Relaxed crystal structures

Ba5Ga6O14 (Cmc21), relaxed in r2SCAN:
{"group": "Cmc2_1", "cell": {"a": 12.083, "b": 11.72, "c": 11.445}, "sites": [["Ba", "4a", 0, 0.0113, 0], ["Ba", "8b", 0.1433, 0.3345, 0.0407], ["Ba", "8b", 0.1539, 0.3652, 0.4706], ["Ga", "4a", 0, 0.1987, 0.2796], ["Ga", "4a", 0, 0.4922, 0.7584], ["Ga", "8b", 0.1364, 0.1545, 0.7362], ["Ga", "8b", 0.2413, 0.0959, 0.2573], ["O", "4a", 0, 0.1615, 0.6653], ["O", "4a", 0, 0.1936, 0.1234], ["O", "4a", 0, 0.355, 0.3132], ["O", "4a", 0, 0.494, 0.5995], ["O", "8b", 0.128, 0.4428, 0.8367], ["O", "8b", 0.127, 0.1434, 0.3569], ["O", "8b", 0.1504, 0.151, 0.8935], ["O", "8b", 0.2056, 0.0261, 0.6616], ["O", "8b", 0.2183, 0.2764, 0.6709]]}

Ca5Al6O14 (Cmc21), relaxed in r2SCAN:
{"group": "Cmc2_1", "cell": {"a": 11.265, "b": 10.978, "c": 10.284}, "sites": [["Ca", "4a", 0, 0.0246, 0], ["Ca", "8b", 0.1417, 0.3182, 0.0423], ["Ca", "8b", 0.1586, 0.3936, 0.4917], ["Al", "4a", 0, 0.201, 0.3018], ["Al", "4a", 0, 0.4988, 0.7784], ["Al", "8b", 0.1434, 0.1459, 0.7325], ["Al", "8b", 0.2442, 0.0985, 0.2657], ["O", "4a", 0, 0.1272, 0.6737], ["O", "4a", 0, 0.1987, 0.1328], ["O", "4a", 0, 0.3544, 0.3527], ["O", "4a", 0, 0.4929, 0.1093], ["O", "8b", 0.1271, 0.4358, 0.8562], ["O", "8b", 0.1263, 0.1317, 0.3702], ["O", "8b", 0.1593, 0.1488, 0.9015], ["O", "8b", 0.2152, 0.2766, 0.6656], ["O", "8b", 0.2261, 0.0249, 0.6565]]}

Ca5Ga6O14 (Cmc21), relaxed in r2SCAN:
{"group": "Cmc2_1", "cell": {"a": 11.49, "b": 11.269, "c": 10.473}, "sites": [["Ca", "4a", 0, 0.0268, 0], ["Ca", "8b", 0.1427, 0.316, 0.0452], ["Ca", "8b", 0.1586, 0.3999, 0.4974], ["Ga", "4a", 0, 0.1997, 0.3049], ["Ga", "4a", 0, 0.4997, 0.2799], ["Ga", "8b", 0.1437, 0.1453, 0.7371], ["Ga", "8b", 0.244, 0.097, 0.2687], ["O", "4a", 0, 0.1129, 0.6723], ["O", "4a", 0, 0.2005, 0.1314], ["O", "4a", 0, 0.3534, 0.3672], ["O", "4a", 0, 0.4884, 0.1082], ["O", "8b", 0.1253, 0.1245, 0.3794], ["O", "8b", 0.1263, 0.4342, 0.8665], ["O", "8b", 0.1608, 0.1494, 0.9096], ["O", "8b", 0.2138, 0.2781, 0.6626], ["O", "8b", 0.2346, 0.028, 0.654]]}

Ba5Al6O14 (Cmc21), relaxed in r2SCAN:
{"group": "Cmc2_1", "cell": {"a": 11.81, "b": 11.416, "c": 11.363}, "sites": [["Ba", "4a", 0, 0.0109, 0], ["Ba", "8b", 0.1437, 0.336, 0.0419], ["Ba", "8b", 0.1539, 0.3633, 0.4717], ["Al", "4a", 0, 0.2009, 0.2787], ["Al", "4a", 0, 0.4942, 0.7617], ["Al", "8b", 0.1373, 0.153, 0.7368], ["Al", "8b", 0.243, 0.0975, 0.258], ["O", "4a", 0, 0.1577, 0.6778], ["O", "4a", 0, 0.1932, 0.1278], ["O", "4a", 0, 0.3546, 0.308], ["O", "4a", 0, 0.4923, 0.6073], ["O", "8b", 0.1278, 0.4435, 0.8316], ["O", "8b", 0.126, 0.1448, 0.3484], ["O", "8b", 0.151, 0.1503, 0.8896], ["O", "8b", 0.2049, 0.0253, 0.6699], ["O", "8b", 0.2158, 0.2754, 0.6774]]}

Ba5In6O14 (Cmc21), relaxed in r2SCAN:
{"group": "Cmc2_1", "cell": {"a": 12.926, "b": 12.504, "c": 11.866}, "sites": [["Ba", "4a", 0, 0.0206, 0], ["Ba", "8b", 0.1418, 0.3229, 0.042], ["Ba", "8b", 0.1561, 0.3855, 0.4844], ["In", "4a", 0, 0.2005, 0.2949], ["In", "4a", 0, 0.4924, 0.7655], ["In", "8b", 0.1418, 0.1473, 0.7373], ["In", "8b", 0.2413, 0.0975, 0.2653], ["O", "4a", 0, 0.1221, 0.6674], ["O", "4a", 0, 0.1972, 0.1247], ["O", "4a", 0, 0.3581, 0.3453], ["O", "4a", 0, 0.506, 0.5959], ["O", "8b", 0.1262, 0.4354, 0.8561], ["O", "8b", 0.1276, 0.1383, 0.3776], ["O", "8b", 0.1573, 0.1475, 0.9074], ["O", "8b", 0.2282, 0.0276, 0.6533], ["O", "8b", 0.2159, 0.2765, 0.6621]]}

Sr5Al6O14 (Cmc21), relaxed in r2SCAN:
{"group": "Cmc2_1", "cell": {"a": 11.541, "b": 11.179, "c": 10.755}, "sites": [["Sr", "4a", 0, 0.0167, 0], ["Sr", "8b", 0.1419, 0.3273, 0.0393], ["Sr", "8b", 0.1558, 0.3761, 0.4783], ["Al", "4a", 0, 0.2019, 0.2893], ["Al", "4a", 0, 0.4951, 0.7665], ["Al", "8b", 0.1399, 0.1502, 0.7319], ["Al", "8b", 0.2422, 0.0986, 0.2598], ["O", "4a", 0, 0.1489, 0.67], ["O", "4a", 0, 0.1948, 0.1296], ["O", "4a", 0, 0.3558, 0.3265], ["O", "4a", 0, 0.4991, 0.6037], ["O", "8b", 0.1281, 0.4397, 0.8406], ["O", "8b", 0.1273, 0.1423, 0.3606], ["O", "8b", 0.1535, 0.1492, 0.8932], ["O", "8b", 0.2122, 0.0237, 0.6598], ["O", "8b", 0.2173, 0.2754, 0.6691]]}
